Relaxed crystal structures

Ba3CrSn2O9 (C2/m), relaxed in r2SCAN+U:
{"group": "C2/m", "cell": {"a": 9.989, "b": 5.724, "c": 7.039, "beta": 90.59}, "sites": [["Ba", "2a", 0, 0, 0], ["Ba", "4i", 0.3322, 0, 0.6633], ["Cr", "2c", 0, 0, 0.5], ["Sn", "4i", 0.3335, 0, 0.1722], ["O", "2b", 0, 0.5, 0], ["O", "4e", 0.25, 0.25, 0], ["O", "4i", 0.1665, 0, 0.3399], ["O", "8j", 0.0775, 0.2393, 0.6597]]}

Ni2CrO5 (I41/amd), relaxed in r2SCAN:
{"group": "I4_1/amd", "origin": 2, "cell": {"a": 5.428, "c": 12.245}, "sites": [["Ni", "8c", 0, 0, 0], ["Cr", "4b", 0, 0.25, 0.375], ["O", "4a", 0, 0.75, 0.125], ["O", "16h", 0, 0.5057, 0.3012]]}

CoCrO(AsO4) (C2/c), relaxed in r2SCAN:
{"group": "C2/c", "cell": {"a": 7.788, "b": 7.695, "c": 7.274, "beta": 122.73}, "sites": [["Cr", "4b", 0, 0.5, 0], ["Co", "4c", 0.25, 0.25, 0], ["As", "4e", 0, 0.1243, 0.25], ["O", "4e", 0, 0.603, 0.25], ["O", "8f", 0.0142, 0.2477, 0.0679], ["O", "8f", 0.8001, -0.0134, 0.1413]]}

CrTiO(PO4) (C2/c), relaxed in r2SCAN:
{"group": "C2/c", "cell": {"a": 8.014, "b": 7.368, "c": 7.532, "beta": 125.27}, "sites": [["Ti", "4b", 0, 0.5, 0], ["Cr", "4c", 0.25, 0.25, 0], ["P", "4e", 0, 0.1204, 0.25], ["O", "4e", 0, 0.6066, 0.25], ["O", "8f", -0.0061, 0.2379, 0.0804], ["O", "8f", 0.8133, -0.008, 0.1513]]}

CrTiSiO5 (P-1), relaxed in r2SCAN+U:
{"group": "P-1", "cell": {"a": 7.382, "b": 8.262, "c": 5.833, "alpha": 91.13, "beta": 101.23, "gamma": 105.79}, "sites": [["Cr", "2i", 0.3239, 0.705, 0.4566], ["Cr", "2i", 0.3041, 0.7004, 0.9525], ["Ti", "2i", 0.1059, 0.3802, 0.6344], ["Ti", "2i", 0.1112, 0.9233, 0.1595], ["Si", "2i", 0.3008, 0.0585, 0.7108], ["Si", "2i", 0.2971, 0.3409, 0.1845], ["O", "2i", 0.1192, 0.1687, 0.1344], ["O", "2i", 0.1252, 0.682, 0.1758], ["O", "2i", 0.2819, 0.4534, 0.9569], ["O", "2i", 0.2881, 0.9393, 0.9314], ["O", "2i", 0.1174, 0.1381, 0.673], ["O", "2i", 0.1216, 0.6343, 0.6392], ["O", "2i", 0.2898, 0.453, 0.4144], ["O", "2i", 0.2923, 0.9425, 0.4786], ["O", "2i", 0.4955, 0.2817, 0.2369], ["O", "2i", 0.4943, 0.2198, 0.7568]]}
